Relaxed point defects in Hf3ZrO8 (P1)

Each is one defect in a periodic cell, named by the atoms that it adds and removes. Nearby atoms may have rearranged, and its site needn't be the most stable one. Unless it was free, the lattice is the bulk crystal's, which may come from another functional.

W in place of one Zr atom (Hf24O64WZr7, charge -1, atomic moments summing to 2.8 μB), loosely relaxed in r2SCAN:
96
Lattice="-0.0023 -0.0165 10.5124 10.0809 -0.0064 5.2557 -0.0294 10.1297 5.2562" pbc="T T T"
Hf 0.045 0.001 0.028
O 1.004 0.706 1.781
Hf 0.041 2.5 2.278
O 1.676 3.291 3.167
O 4.058 1.285 3.657
O 6.74 0.725 4.397
O 1.639 0.782 4.428
O 1.686 5.806 4.407
Hf 2.694 2.552 4.873
Hf 5.032 0.023 5.231
Hf -0.004 5.056 5.236
O 1.013 3.257 5.786
O 6.06 3.283 5.789
O 0.962 8.299 5.776
O 3.678 1.296 6.253
O 8.74 1.272 6.279
O 3.663 6.371 6.284
O 3.681 3.821 6.474
O 0.958 0.72 7.017
O 6.027 0.742 6.985
O 0.938 5.745 7.009
O 6.003 5.798 7.004
Hf 0.001 2.539 7.534
Hf 5.027 2.549 7.519
Hf 5.007 7.631 7.523
Zr 2.676 0.013 7.851
Zr 7.722 0.011 7.86
Zr 2.662 5.084 7.874
Zr 7.711 5.065 7.862
W 2.588 9.95 8.103
O 1.692 3.226 8.4
O 6.72 3.23 8.415
O 1.681 8.09 8.369
O 6.722 8.295 8.412
O 4.05 1.271 8.848
O 9.085 1.269 8.926
O 4.057 6.332 8.929
O 9.092 6.34 8.911
O 4.071 3.796 9.12
O 9.087 3.791 9.134
O 4.088 8.828 9.124
O 6.719 0.733 9.639
O 6.72 5.789 9.645
O 1.705 0.71 9.651
O 1.689 5.737 9.677
Hf 7.712 7.609 10.149
Hf 2.704 2.534 10.156
Hf 7.718 2.54 10.162
Hf 2.666 7.584 10.162
Hf 5.03 0.004 10.505
Hf 10.054 0.003 10.503
Hf -0.015 5.042 10.515
Hf 5.028 5.073 10.506
O 1.013 3.246 11.049
O 0.996 8.343 11.04
O 6.038 8.34 11.049
O 6.082 3.316 11.066
O 3.836 1.388 11.388
O 8.713 1.277 11.535
O 8.7 6.329 11.518
O 3.671 6.367 11.545
O 3.677 3.836 11.743
O 8.735 3.789 11.744
O 3.671 8.884 11.729
O 8.688 8.857 11.733
O 6.049 0.715 12.264
O 0.968 5.805 12.261
O 6.006 5.819 12.264
Hf 5.002 2.502 12.769
Hf -0.022 7.604 12.789
Hf 5.02 7.62 12.785
Hf 10.023 7.563 12.764
Zr 7.735 0.002 13.132
Zr 7.689 5.036 13.115
Zr 2.677 5.093 13.13
O 6.727 3.205 13.671
O 1.676 8.284 13.667
O 6.709 8.302 13.681
O 9.109 1.271 14.185
O 9.072 6.316 14.174
O 4.055 6.354 14.19
O 4.065 3.805 14.37
O 9.096 3.784 14.387
O 9.094 8.847 14.369
O 4.04 8.869 14.378
O 6.712 5.777 14.902
Hf 7.732 2.517 15.415
Hf 2.674 7.626 15.437
Hf 7.709 7.586 15.413
Hf 5.023 5.066 15.761
O 6.026 8.305 16.305
O 8.705 6.328 16.785
O 8.737 3.771 17.006
O 3.643 8.902 17.02
O 8.699 8.851 16.987
O 9.095 8.852 19.635

W in place of one Zr atom (Hf48O128WZr15, atomic moments summing to 1.9 μB), relaxed in r2SCAN:
192
Lattice="10.0538 10.1398 -0.0004 -10.1103 10.1361 0.0004 10.0798 -0.0146 10.5119" pbc="T T T"
Hf -0.015 5.071 0
Hf -10.084 10.128 0.012
Hf -5.084 10.145 0.011
O -4.059 8.347 0.545
O 1 8.348 0.544
O 6.042 8.347 0.546
O -4.062 13.405 0.549
O 6.035 13.415 0.549
O 0.948 18.447 0.532
O 1.019 3.275 0.55
O 0.99 13.418 0.55
O -1.376 6.348 1.025
O 3.666 6.354 1.022
O -1.386 11.42 1.026
O 3.654 11.423 1.025
O 8.722 11.411 1.031
O -1.401 16.492 1.03
O 3.645 16.496 1.024
O -6.459 11.404 1.07
O -1.345 3.792 1.241
O 3.684 3.803 1.235
O -6.452 8.887 1.236
O -1.376 8.872 1.231
O 3.671 8.875 1.23
O 8.709 8.867 1.242
O -1.385 13.942 1.234
O 3.659 13.946 1.233
O 1.03 0.702 1.755
O -4.076 5.802 1.754
O 0.967 5.809 1.751
O 6.004 5.801 1.753
O -4.09 10.872 1.752
O 0.952 10.873 1.751
O 5.996 10.874 1.751
O 0.943 15.951 1.758
Hf 0.021 2.513 2.286
Hf -5.067 7.616 2.273
Hf -0.021 7.61 2.277
Hf 5.02 7.608 2.277
Hf -5.086 12.667 2.28
Hf -0.034 12.68 2.28
Hf 5.008 12.68 2.278
Hf -0.047 17.755 2.28
Zr -2.37 5.067 2.613
Zr 2.668 5.08 2.617
Zr -2.388 10.145 2.616
Zr 2.655 10.146 2.615
Zr 7.695 10.144 2.617
Zr -2.402 15.212 2.616
Zr 2.645 15.217 2.614
W -7.393 10.111 2.663
O 1.673 3.266 3.179
O -3.374 8.301 3.167
O 1.668 8.303 3.168
O 6.706 8.3 3.17
O -3.39 13.366 3.17
O 1.654 13.378 3.174
O 6.692 13.368 3.174
O 1.642 18.532 3.167
O 4.044 1.247 3.666
O -0.996 6.342 3.667
O 4.047 6.342 3.671
O 9.085 6.348 3.667
O -1.009 11.414 3.67
O 4.032 11.418 3.671
O 9.07 11.41 3.671
O 4.016 16.495 3.67
O 4.015 19.02 3.84
O 4.061 3.783 3.873
O -1 8.867 3.872
O 4.043 8.87 3.873
O 9.08 8.868 3.874
O -1.012 13.939 3.875
O 4.027 13.944 3.876
O 9.067 13.933 3.879
O 1.673 5.798 4.398
O 6.713 5.788 4.398
O -3.386 10.864 4.397
O 1.659 10.863 4.396
O 6.697 10.859 4.398
O 11.739 10.873 4.361
O 6.686 15.926 4.396
O 1.633 15.968 4.381
Hf 2.677 2.527 4.895
Hf -2.37 7.601 4.905
Hf 2.672 7.606 4.91
Hf 7.712 7.604 4.909
Hf -2.381 12.675 4.909
Hf 2.659 12.675 4.911
Hf 7.698 12.673 4.912
Hf 2.65 17.753 4.912
Hf -0.014 5.062 5.249
Hf 10.067 5.074 5.249
Hf 10.058 10.135 5.239
Hf 5.044 0 5.257
Hf 5.025 5.062 5.253
Hf -0.029 10.134 5.252
Hf 5.011 10.135 5.255
Hf 5 15.206 5.255
O 6.057 3.267 5.805
O 0.999 8.339 5.802
O 6.041 8.339 5.804
O 11.084 8.338 5.794
O 0.99 13.416 5.803
O 6.026 13.409 5.807
O 11.068 13.406 5.803
O 6.003 18.472 5.792
O 3.667 6.345 6.281
O 8.707 6.346 6.281
O -1.388 11.414 6.282
O 3.652 11.417 6.289
O 8.696 11.413 6.279
O 13.738 11.417 6.278
O 3.635 16.489 6.277
O 8.678 16.483 6.279
O 3.684 3.798 6.489
O 8.728 3.801 6.488
O -1.375 8.865 6.487
O 3.67 8.866 6.49
O 8.714 8.868 6.487
O 13.749 8.869 6.476
O 3.657 13.938 6.492
O 8.696 13.936 6.492
O 6.02 0.722 7.009
O 0.964 5.792 7.01
O 6.005 5.792 7.01
O 11.047 5.798 7.006
O 0.953 10.864 7.007
O 5.989 10.865 7.012
O 11.042 10.868 6.991
O 5.976 15.934 7.012
Hf 5.035 2.533 7.535
Hf -0.023 7.601 7.535
Hf 5.019 7.6 7.537
Hf 10.059 7.602 7.534
Hf -0.034 12.67 7.537
Hf 5.005 12.672 7.541
Hf 10.046 12.67 7.533
Hf 4.991 17.739 7.534
Zr 2.668 5.066 7.871
Zr 7.708 5.066 7.873
Zr -2.381 10.138 7.876
Zr 2.657 10.138 7.875
Zr 7.693 10.136 7.872
Zr 12.736 10.142 7.869
Zr 2.635 15.203 7.876
Zr 7.683 15.206 7.874
O 6.727 3.22 8.429
O 1.668 8.293 8.424
O 6.711 8.288 8.424
O 11.749 8.297 8.42
O 1.652 13.359 8.432
O 6.694 13.363 8.429
O 11.736 13.359 8.425
O 6.681 18.43 8.423
O 9.105 1.271 8.926
O 4.045 6.336 8.926
O 9.083 6.339 8.925
O 14.125 6.338 8.923
O 4.036 11.409 8.946
O 9.071 11.404 8.924
O 14.114 11.407 8.925
O 9.057 16.476 8.927
O 9.098 3.792 9.133
O 4.043 8.86 9.132
O 9.081 8.859 9.13
O 14.124 8.863 9.124
O 4.023 13.928 9.134
O 9.069 13.929 9.133
O 14.112 13.929 9.13
O 9.054 19 9.129
O 1.664 10.846 9.646
O 11.738 10.854 9.647
O 6.712 5.785 9.652
O 11.75 5.786 9.652
O 6.694 10.847 9.655
O 16.786 10.851 9.657
O 6.684 15.919 9.655
O 11.726 15.914 9.652
Hf 7.737 2.522 10.171
Hf 2.667 7.595 10.166
Hf 7.707 7.597 10.166
Hf 12.752 7.598 10.162
Hf 2.655 12.655 10.18
Hf 7.694 12.661 10.167
Hf 12.739 12.668 10.164
Hf 7.686 17.735 10.165
Hf 5.028 5.057 10.508
Hf 15.105 5.056 10.509
Hf 10.051 10.127 10.507
Hf 15.094 10.128 10.506
Hf 10.037 15.199 10.51

W in place of one Zr atom (Hf48O128WZr15, charge +1, atomic moments summing to 1 μB), relaxed in r2SCAN:
192
Lattice="10.0538 10.1398 -0.0004 -10.1103 10.1361 0.0004 10.0798 -0.0146 10.5119" pbc="T T T"
Hf -5.083 10.143 0.014
O -4.074 8.348 0.548
O 0.998 8.345 0.545
O 6.045 8.343 0.55
O -4.063 13.397 0.548
O 6.038 13.42 0.55
O 0.948 18.458 0.53
O 1.016 3.272 0.561
O 0.992 13.419 0.55
O -1.375 6.349 1.023
O 3.666 6.345 1.024
O -1.388 11.42 1.025
O 3.661 11.42 1.022
O 8.765 11.412 1.034
O -1.393 16.496 1.032
O 3.646 16.503 1.023
O -6.499 11.372 1.092
O -1.354 3.798 1.24
O 3.689 3.787 1.236
O -1.381 8.871 1.232
O 3.676 8.87 1.235
O 8.718 8.872 1.239
O -1.383 13.943 1.233
O 3.661 13.948 1.232
O -6.481 8.896 1.296
O 6.012 10.881 1.748
O 0.953 15.96 1.749
O 1.107 0.712 1.775
O -4.077 5.809 1.757
O 0.967 5.801 1.755
O 6.007 5.796 1.751
O -4.1 10.876 1.753
O 0.956 10.873 1.751
Hf -0.003 2.551 2.295
Hf -5.064 7.614 2.282
Hf -0.02 7.608 2.277
Hf 5.023 7.603 2.281
Hf -5.065 12.675 2.275
Hf -0.03 12.676 2.28
Hf 5.01 12.68 2.277
Hf -0.05 17.748 2.269
Zr -2.376 5.073 2.614
Zr 2.667 5.069 2.615
Zr -2.386 10.147 2.614
Zr 2.658 10.141 2.617
Zr 7.701 10.142 2.619
Zr -2.398 15.214 2.616
Zr 2.648 15.217 2.615
W -7.424 10.138 2.657
O 1.7 18.572 3.112
O 1.679 3.238 3.184
O -3.379 8.308 3.176
O 1.668 8.299 3.17
O 6.714 8.302 3.169
O -3.386 13.373 3.171
O 1.652 13.386 3.177
O 6.697 13.366 3.175
O 3.967 1.24 3.6
O -0.996 6.343 3.668
O 4.049 6.329 3.668
O 9.088 6.348 3.663
O -1.016 11.413 3.67
O 4.038 11.414 3.671
O 9.098 11.405 3.675
O 4.016 16.504 3.675
O 4 19.044 3.85
O 4.07 3.762 3.883
O -1.003 8.869 3.872
O 4.045 8.862 3.879
O 9.101 8.859 3.866
O -1.01 13.939 3.875
O 4.028 13.946 3.876
O 9.073 13.931 3.87
O 11.781 10.809 4.331
O 1.676 5.784 4.396
O 6.717 5.792 4.397
O -3.411 10.884 4.383
O 1.659 10.865 4.393
O 6.711 10.853 4.4
O 6.686 15.928 4.396
O 1.627 15.992 4.37
Hf 2.684 2.539 4.916
Hf -2.362 7.597 4.908
Hf 2.673 7.598 4.909
Hf 7.713 7.602 4.907
Hf -2.377 12.68 4.911
Hf 2.664 12.671 4.911
Hf 7.698 12.671 4.914
Hf 2.664 17.75 4.928
Hf -0.014 5.064 5.248
Hf 10.072 5.074 5.248
Hf 5.031 5.062 5.253
Hf -0.024 10.132 5.251
Hf 5.015 10.131 5.256
Hf 10.043 10.13 5.251
Hf 5.004 15.2 5.257
Hf 5.006 20.255 5.271
O 6.062 3.271 5.811
O 1.001 8.334 5.8
O 6.046 8.337 5.808
O 11.088 8.34 5.776
O 0.998 13.42 5.806
O 6.03 13.406 5.81
O 11.062 13.394 5.794
O 6.007 18.473 5.798
O 3.669 6.34 6.279
O 8.712 6.346 6.277
O -1.389 11.41 6.278
O 3.653 11.412 6.291
O 8.693 11.41 6.284
O 13.755 11.412 6.255
O 3.638 16.484 6.279
O 8.68 16.479 6.28
O 3.681 3.789 6.486
O 8.731 3.801 6.489
O -1.372 8.862 6.488
O 3.675 8.863 6.498
O 8.723 8.871 6.482
O 13.756 8.863 6.49
O 3.661 13.935 6.494
O 8.701 13.932 6.489
O 6.024 0.718 7.017
O 0.965 5.785 7.005
O 6.006 5.789 7.009
O 11.053 5.801 7.003
O 0.954 10.863 7.007
O 5.988 10.862 7.015
O 11.055 10.872 6.97
O 5.978 15.932 7.013
Hf 5.042 2.532 7.537
Hf -0.02 7.593 7.528
Hf 5.019 7.593 7.539
Hf 10.062 7.597 7.534
Hf -0.033 12.669 7.532
Hf 5.003 12.666 7.544
Hf 10.046 12.666 7.534
Hf 4.995 17.732 7.546
Zr 2.671 5.063 7.869
Zr 7.71 5.064 7.873
Zr -2.377 10.136 7.876
Zr 2.656 10.133 7.876
Zr 7.688 10.131 7.875
Zr 12.739 10.137 7.873
Zr 2.637 15.197 7.877
Zr 7.683 15.201 7.873
O 6.73 3.217 8.434
O 1.663 8.291 8.422
O 6.705 8.29 8.429
O 11.75 8.298 8.418
O 1.649 13.357 8.438
O 6.694 13.359 8.43
O 11.738 13.357 8.421
O 6.685 18.428 8.425
O 9.106 1.267 8.924
O 4.041 6.332 8.924
O 9.083 6.339 8.924
O 14.125 6.334 8.925
O 9.069 11.4 8.921
O 14.116 11.404 8.918
O 9.057 16.473 8.926
O 4.032 11.405 8.958
O 9.097 3.789 9.136
O 9.079 8.857 9.131
O 14.125 8.858 9.131
O 4.022 13.924 9.136
O 9.071 13.926 9.13
O 14.113 13.926 9.129
O 9.057 18.999 9.13
O 4.028 8.854 9.158
O 1.653 10.85 9.647
O 11.735 10.853 9.641
O 11.724 15.913 9.647
O 6.71 5.786 9.653
O 11.75 5.786 9.651
O 6.69 10.844 9.66
O 16.794 10.848 9.663
O 6.686 15.918 9.656
Hf 7.737 2.518 10.172
Hf 2.653 7.581 10.163
Hf 7.703 7.597 10.167
Hf 12.752 7.596 10.167
Hf 2.647 12.657 10.177
Hf 7.698 12.659 10.164
Hf 12.74 12.664 10.163
Hf 7.682 17.73 10.165
Hf 5.026 5.058 10.508
Hf 10.065 5.058 10.51
Hf -0.015 10.104 10.494
Hf 10.051 10.124 10.509
Hf 15.098 10.123 10.509
Hf 4.995 15.19 10.506
Hf 10.037 15.194 10.507

W in place of one Zr atom (Hf24O64WZr7, charge +2), loosely relaxed in HSE06:
96
Lattice="-0.0023 -0.0165 10.5124 10.0809 -0.0064 5.2557 -0.0294 10.1297 5.2562" pbc="T T T"
O 1.204 0.645 1.828
W 2.705 0.02 2.643
O 1.669 3.222 3.193
O 3.947 1.21 3.536
O 1.77 0.624 4.328
O 6.693 0.758 4.377
O 1.646 5.782 4.356
Hf 2.678 2.531 4.929
O 1.021 3.274 5.801
O 6.078 3.302 5.822
O 0.978 8.321 5.784
O 3.735 1.267 6.24
O 8.859 1.264 6.274
O 3.677 6.381 6.269
O 3.68 3.803 6.491
O 3.612 8.954 6.658
O 1.035 0.755 6.955
O 6.082 0.755 7.005
O 0.993 5.827 6.981
O 6.007 5.819 7.001
Hf -0.01 2.519 7.53
Hf 5.045 2.533 7.525
Hf 10.046 2.582 7.554
Hf 5.027 7.587 7.551
Zr 2.667 5.068 7.874
Zr 7.69 5.061 7.865
O 6.72 3.236 8.442
O 1.657 3.263 8.45
O 6.676 8.327 8.45
O 1.709 8.476 8.364
O 4.052 1.262 8.93
O 9.147 1.251 8.914
O 9.061 6.332 8.908
O 4.022 6.362 8.922
O 4.041 3.8 9.125
O 9.094 3.784 9.118
O 3.976 8.92 9.153
O 1.652 0.741 9.649
O 6.697 5.796 9.635
O 1.628 5.874 9.6
O 6.735 0.72 9.65
Hf 2.673 2.526 10.154
Hf 7.73 2.517 10.168
Hf 2.681 7.591 10.196
Hf 7.704 7.571 10.162
Hf 5.052 -0.01 10.51
Hf -0.017 5.057 10.493
Hf 5.023 5.051 10.504
Hf 10.054 5.052 10.512
Hf 5.063 10.084 10.564
O 1.005 8.336 11.043
O 1.031 3.267 11.096
O 6.061 3.262 11.065
O 6.039 8.325 11.078
O 8.735 1.256 11.528
O 3.665 6.324 11.522
O 8.718 6.338 11.537
O 3.615 1.21 11.588
O 3.7 3.768 11.741
O 8.735 3.787 11.749
O 3.693 8.843 11.803
O 8.719 8.854 11.755
O 6.02 0.748 12.246
O 0.977 5.788 12.241
O 6.015 5.787 12.252
Hf 5.058 2.533 12.771
Hf 5.02 7.549 12.824
Hf 10.051 7.579 12.778
Zr 7.706 -0.014 13.115
Zr 2.652 5.012 13.109
Zr 7.704 5.046 13.134
Zr 2.653 10.107 13.147
Zr 7.717 10.112 13.145
O 6.716 3.234 13.7
O 1.623 8.314 13.68
O 6.683 8.322 13.702
O 9.074 1.242 14.151
O 4.005 6.285 14.156
O 9.055 6.326 14.163
O 4.054 3.722 14.401
O 9.083 3.773 14.398
O 9.082 8.834 14.386
O 3.987 8.829 14.468
O 6.678 5.809 14.886
Hf 7.731 2.506 15.426
Hf 2.612 7.526 15.396
Hf 7.689 7.578 15.417
Hf 5.02 5.042 15.763
Hf 10.045 10.094 15.774
O 5.999 8.346 16.334
O 8.709 6.319 16.771
O 8.726 3.782 17.011
O 8.714 8.852 16.998
Hf 10.044 7.556 18.025
O 9.048 8.838 19.636
Hf 10.037 10.051 20.956

W in place of one Zr atom (Hf24O64WZr7, charge +1, atomic moments summing to 1 μB), loosely relaxed in HSE06:
96
Lattice="-0.0023 -0.0165 10.5124 10.0809 -0.0064 5.2557 -0.0294 10.1297 5.2562" pbc="T T T"
O 1.115 0.724 1.754
Hf -0.007 2.544 2.287
W 2.678 0.006 2.651
O 1.666 3.249 3.189
O 3.952 1.236 3.589
O 1.72 0.678 4.314
O 6.692 0.756 4.376
O 1.653 5.794 4.369
Hf 2.679 2.53 4.916
Hf 5.027 5.055 5.253
O 1.015 3.272 5.803
O 6.071 3.289 5.821
O 0.974 8.321 5.784
O 3.712 1.266 6.255
O 8.799 1.262 6.274
O 3.679 6.351 6.265
O 3.683 3.792 6.497
O 3.601 8.889 6.565
O 6.053 0.742 6.999
O 1.018 0.75 6.953
O 0.987 5.821 6.988
O 6.014 5.812 7
Hf -0.01 2.52 7.532
Hf 5.036 2.524 7.533
Hf 5.013 7.597 7.533
Zr 2.665 5.059 7.872
Zr 7.698 5.054 7.868
O 6.709 3.236 8.439
O 1.659 3.257 8.446
O 6.686 8.319 8.435
O 1.715 8.439 8.367
O 4.047 1.262 8.935
O 9.106 1.255 8.917
O 9.065 6.334 8.904
O 4.022 6.351 8.913
O 4.031 3.794 9.137
O 9.085 3.782 9.13
O 4.003 8.899 9.11
O 1.657 0.735 9.617
O 6.715 0.713 9.649
O 6.701 5.792 9.638
O 1.631 5.865 9.604
Hf 2.67 2.513 10.167
Hf 7.719 2.513 10.164
Hf 2.683 7.593 10.179
Hf 7.708 7.581 10.156
Hf 5.029 5.044 10.506
Hf 10.061 5.049 10.503
Hf -0.016 5.056 10.5
Hf 5.034 10.098 10.532
O 1.006 8.342 11.036
O 1.027 3.284 11.079
O 6.052 3.256 11.067
O 6.036 8.335 11.061
O 8.729 1.257 11.529
O 3.669 6.325 11.516
O 8.72 6.336 11.53
O 3.614 1.21 11.59
O 3.695 3.769 11.753
O 8.73 3.785 11.753
O 3.681 8.846 11.766
O 8.714 8.852 11.757
O 0.98 5.803 12.241
O 6.015 0.734 12.255
O 6.014 5.793 12.252
Hf 5.039 2.516 12.786
Hf 5.016 7.565 12.803
Hf 10.054 7.585 12.777
Zr 7.712 -0.016 13.125
Zr 2.652 5.032 13.119
Zr 7.702 5.047 13.129
Zr 2.649 10.112 13.135
Zr 7.696 10.111 13.14
O 6.706 3.235 13.697
O 1.64 8.31 13.677
O 6.688 8.305 13.689
O 9.075 1.251 14.159
O 4.014 6.303 14.158
O 9.058 6.327 14.16
O 4.049 3.742 14.403
O 9.078 3.781 14.396
O 4.008 8.839 14.424
O 9.077 8.838 14.387
O 6.687 5.798 14.89
Hf 7.73 2.51 15.422
Hf 2.641 7.561 15.413
Hf 7.694 7.578 15.414
Hf -0.02 10.083 15.743
Hf 4.997 10.11 15.782
Hf 10.043 10.103 15.761
O 6.01 8.337 16.323
O 8.711 6.321 16.773
O 8.733 3.773 17.013
O 8.714 8.851 16.998
Hf 10.052 7.57 18.033
O 9.056 8.846 19.642

W in place of one Zr atom (Hf24O64WZr7, atomic moments summing to 1.9 μB), loosely relaxed in HSE06:
96
Lattice="-0.0023 -0.0165 10.5124 10.0809 -0.0064 5.2557 -0.0294 10.1297 5.2562" pbc="T T T"
O 1.041 0.715 1.738
Hf 0.02 2.502 2.281
O 1.661 3.276 3.188
O 4.032 1.24 3.659
O 1.677 0.746 4.345
O 6.72 0.736 4.386
O 1.662 5.805 4.382
Hf 2.675 2.517 4.894
Hf -0.012 5.055 5.252
Hf 5.031 5.052 5.258
Hf 0.001 10.11 5.267
O 1.026 3.282 5.815
O 6.07 3.28 5.817
O 0.979 8.309 5.79
O 3.697 1.273 6.278
O 8.761 1.258 6.274
O 3.681 6.344 6.267
O 3.695 3.797 6.504
O 1.007 0.742 6.978
O 6.038 0.737 6.997
O 0.984 5.813 7.003
O 6.02 5.806 7.002
Hf -0.004 2.52 7.534
Hf 5.035 2.525 7.535
Hf -0.021 7.597 7.532
Hf 5.01 7.601 7.526
Zr 2.684 -0.009 7.875
Zr 7.708 5.047 7.873
Zr 2.666 5.054 7.874
W 2.685 10.1 7.916
O 1.668 3.247 8.445
O 6.707 3.238 8.44
O 6.697 8.308 8.427
O 1.656 8.407 8.425
O 4.05 1.267 8.933
O 9.082 1.258 8.914
O 4.025 6.339 8.911
O 9.071 6.33 8.909
O 4.036 3.791 9.145
O 9.081 3.782 9.147
O 4.028 8.871 9.099
O 1.677 0.726 9.624
O 6.711 0.717 9.644
O 1.642 5.839 9.623
O 6.704 5.79 9.642
Hf 2.683 2.509 10.181
Hf 7.72 2.513 10.167
Hf 2.672 7.597 10.16
Hf 7.711 7.585 10.157
Hf 5.023 -0.016 10.527
Hf -0.014 5.05 10.513
Hf 5.03 5.047 10.511
Hf -0.02 10.116 10.494
Hf 5.019 10.12 10.511
O 1.029 3.279 11.07
O 6.055 3.263 11.072
O 1.006 8.341 11.056
O 6.039 8.337 11.056
O 8.738 1.258 11.526
O 3.673 6.335 11.52
O 8.717 6.329 11.529
O 3.662 1.249 11.577
O 3.675 8.857 11.742
O 3.694 3.785 11.76
O 8.734 3.783 11.762
O 8.712 8.846 11.76
O 0.983 5.807 12.249
O 6.036 0.73 12.255
O 6.015 5.796 12.258
Hf 5.026 2.506 12.798
Hf 5.017 7.581 12.788
Zr 7.725 -0.02 13.132
Zr 2.659 5.049 13.13
Zr 7.703 5.045 13.132
Zr 7.689 10.114 13.135
O 6.711 3.228 13.696
O 1.655 8.307 13.681
O 6.694 8.295 13.686
O 9.087 1.257 14.166
O 4.026 6.319 14.165
O 9.063 6.327 14.166
O 4.046 3.762 14.397
O 9.083 3.783 14.4
O 4.029 8.849 14.389
O 9.063 8.845 14.395
O 6.697 5.787 14.897
Hf 7.732 2.506 15.423
Hf 2.663 7.583 15.419
Hf 7.7 7.577 15.418
O 6.024 8.332 16.318
O 8.714 6.318 16.781
O 8.743 3.765 17.021
O 8.714 8.846 17.005
O 3.631 8.861 17.01
Hf 10.056 7.578 18.044
O 9.067 8.842 19.647

W in place of one Zr atom (Hf24O64WZr7, charge -1, atomic moments summing to 2.9 μB), loosely relaxed in HSE06:
96
Lattice="-0.0023 -0.0165 10.5124 10.0809 -0.0064 5.2557 -0.0294 10.1297 5.2562" pbc="T T T"
O 1.016 0.718 1.768
Hf 0.042 2.486 2.272
O 1.666 3.3 3.173
O 4.05 1.286 3.645
O 6.728 0.738 4.384
O 1.63 0.786 4.414
O 1.675 5.819 4.396
Hf 2.692 2.54 4.871
Hf 5.035 0.015 5.238
Hf -0.001 5.048 5.241
Hf 0.015 10.128 5.289
O 1.021 3.268 5.793
O 6.067 3.295 5.795
O 0.974 8.312 5.784
O 3.689 1.29 6.243
O 8.746 1.267 6.271
O 3.673 6.365 6.278
O 3.692 3.816 6.488
O 0.974 0.731 7.009
O 6.042 0.752 6.978
O 0.955 5.757 7.002
O 6.02 5.808 6.997
Hf 0.002 2.53 7.528
Hf 5.029 2.538 7.515
Hf 5.008 7.618 7.518
Zr 2.675 0.001 7.851
Zr 7.722 0.002 7.863
Zr 2.662 5.07 7.874
Zr 7.71 5.055 7.867
W 2.586 9.951 8.104
O 1.68 3.242 8.408
O 6.708 3.246 8.424
O 1.667 8.104 8.387
O 6.707 8.313 8.423
O 4.032 1.268 8.834
O 9.073 1.265 8.913
O 4.039 6.329 8.917
O 9.078 6.337 8.899
O 4.059 3.793 9.129
O 9.076 3.79 9.144
O 4.066 8.824 9.134
O 1.696 0.723 9.638
O 6.711 0.745 9.625
O 6.71 5.804 9.632
O 1.68 5.745 9.666
Hf 7.712 7.601 10.149
Hf 2.702 2.526 10.151
Hf 7.719 2.53 10.158
Hf 2.662 7.569 10.169
Hf 5.038 -0.004 10.506
Hf 10.056 -0.004 10.508
Hf -0.015 5.035 10.52
Hf 5.032 5.066 10.508
O 1.004 8.354 11.047
O 1.024 3.259 11.056
O 6.092 3.328 11.071
O 6.046 8.352 11.055
O 3.853 1.393 11.373
O 8.724 1.271 11.526
O 8.712 6.324 11.508
O 3.682 6.356 11.537
O 3.68 8.879 11.741
O 8.699 8.856 11.746
O 3.688 3.832 11.755
O 8.743 3.788 11.758
O 6.066 0.726 12.257
O 0.984 5.815 12.255
O 6.022 5.827 12.256
Hf 5.009 2.496 12.765
Hf -0.02 7.593 12.787
Hf 5.02 7.609 12.78
Hf 10.023 7.552 12.761
Zr 7.735 -0.008 13.136
Zr 7.69 5.03 13.118
Zr 2.675 5.082 13.137
O 6.718 3.223 13.682
O 1.665 8.301 13.679
O 6.698 8.317 13.689
O 9.093 1.27 14.169
O 9.058 6.314 14.162
O 4.042 6.35 14.176
O 4.053 3.802 14.379
O 9.085 3.782 14.396
O 9.081 8.845 14.38
O 4.028 8.867 14.388
O 6.701 5.789 14.89
Hf 7.733 2.509 15.417
Hf 2.676 7.612 15.435
Hf 7.708 7.577 15.413
Hf 5.023 5.061 15.767
O 6.036 8.317 16.315
O 8.716 6.323 16.779
O 8.748 3.77 17.02
O 8.709 8.848 17.002
O 3.655 8.902 17.032
O 9.082 8.849 19.645
